Relaxed structures: P4/nmm WO3(001) on P21/c La2Si2O7(011)

3 cells of WO3(001) on 1 of La2Si2O7(011), with [100] along [100]; the film is strained by +2.3% and −0.8% in the plane and +0.2% along its normal. The learned potential PET-MAD placed the film on the substrate, for up to three pairs of terminations. DFT then relaxed up to 6 Å on each side of the interface, with the rest of the substrate held and the rest of the film rigid, and the same atoms of each slab alone.

The strained slab of P4/nmm WO3(001) alone (108 O and 36 W atoms), relaxed in r2SCAN+rVV10:
144
Lattice="5.4243 0 0 -0.0936 15.7818 0 0 0 38.4" pbc="T T F"
O 1.498 1.675 7.314
O 1.467 6.936 7.314
O 1.436 12.196 7.314
W 1.565 1.632 8.997
W 1.534 6.893 8.997
W 1.503 12.154 8.997
O 2.876 0.324 9.239
O 2.845 5.585 9.239
O 2.814 10.845 9.239
O 0.092 0.352 9.264
O 0.09 3 9.293
O 2.852 3.027 9.267
O 0.061 5.612 9.264
O 0.059 8.261 9.293
O 2.821 8.287 9.267
O 0.03 10.873 9.264
O 0.028 13.521 9.293
O 2.79 13.548 9.267
W 4.251 4.269 9.669
W 4.22 9.53 9.669
W 4.189 14.79 9.669
O 1.5 1.656 11.292
O 1.468 6.917 11.292
O 1.437 12.177 11.292
O 4.224 4.294 11.394
O 4.193 9.554 11.394
O 4.162 14.815 11.394
W 1.65 1.643 13.03
W 1.619 6.904 13.03
W 1.588 12.165 13.03
O 2.849 0.323 13.278
O 0.132 0.374 13.341
O 0.129 2.962 13.345
O 2.837 2.997 13.284
O 0.101 5.635 13.341
O 2.818 5.583 13.278
O 0.098 8.223 13.345
O 2.806 8.257 13.284
O 2.787 10.844 13.278
O 0.07 10.895 13.341
O 0.066 13.484 13.345
O 2.774 13.518 13.284
W 4.36 4.273 13.591
W 4.329 9.534 13.591
W 4.297 14.795 13.591
O 1.497 1.668 15.225
O 1.466 6.928 15.225
O 1.434 12.189 15.225
O 4.211 4.288 15.324
O 4.18 9.548 15.324
O 4.149 14.809 15.324
W 1.663 1.642 16.959
W 1.631 6.902 16.959
W 1.6 12.163 16.959
O 2.849 0.323 17.206
O 2.837 2.997 17.212
O 2.818 5.583 17.206
O 2.806 8.257 17.212
O 2.787 10.844 17.206
O 2.774 13.518 17.212
O 0.132 0.374 17.269
O 0.129 2.962 17.274
O 0.101 5.635 17.269
O 0.098 8.223 17.274
O 0.07 10.895 17.269
O 0.066 13.484 17.274
W 4.36 4.273 17.519
W 4.329 9.534 17.519
W 4.297 14.795 17.519
O 1.497 1.668 19.153
O 1.466 6.928 19.153
O 1.434 12.189 19.153
O 4.211 4.288 19.252
O 4.18 9.548 19.252
O 4.149 14.809 19.252
W 1.663 1.642 20.887
W 1.631 6.902 20.887
W 1.6 12.163 20.887
O 2.849 0.323 21.135
O 2.837 2.997 21.14
O 2.818 5.583 21.135
O 2.806 8.257 21.14
O 2.787 10.844 21.135
O 2.774 13.518 21.14
O 0.132 0.374 21.198
O 0.129 2.962 21.202
O 0.101 5.635 21.198
O 0.098 8.223 21.202
O 0.07 10.895 21.198
O 0.066 13.484 21.202
W 4.36 4.273 21.448
W 4.329 9.534 21.448
W 4.297 14.795 21.448
O 1.497 1.668 23.082
O 1.466 6.928 23.082
O 1.434 12.189 23.082
O 4.211 4.288 23.18
O 4.18 9.548 23.18
O 4.149 14.809 23.18
W 1.663 1.642 24.816
W 1.631 6.902 24.816
W 1.6 12.163 24.816
O 2.849 0.323 25.063
O 0.132 0.374 25.126
O 0.129 2.962 25.13
O 2.837 2.997 25.069
O 0.101 5.635 25.126
O 2.818 5.583 25.063
O 0.098 8.223 25.13
O 2.806 8.257 25.069
O 2.787 10.844 25.063
O 0.07 10.895 25.126
O 0.066 13.484 25.13
O 2.774 13.518 25.069
W 4.36 4.273 25.376
W 4.329 9.534 25.376
W 4.297 14.795 25.376
O 1.514 1.661 27.026
O 1.483 6.921 27.026
O 1.452 12.182 27.026
O 4.2 4.29 27.118
O 4.169 9.55 27.118
O 4.137 14.811 27.118
W 1.552 1.641 28.748
W 1.521 6.901 28.748
W 1.49 12.162 28.748
O 2.813 0.369 29.133
O 2.782 5.63 29.133
O 2.751 10.89 29.133
O 0.157 0.384 29.159
O 0.142 2.947 29.178
O 2.786 2.976 29.151
O 0.126 5.645 29.159
O 0.111 8.207 29.178
O 2.755 8.237 29.151
O 0.095 10.906 29.159
O 0.08 13.468 29.178
O 2.724 13.498 29.151
W 4.261 4.265 29.422
W 4.229 9.526 29.422
W 4.198 14.786 29.422
O 4.189 4.301 31.104
O 4.158 9.562 31.104
O 4.127 14.822 31.104
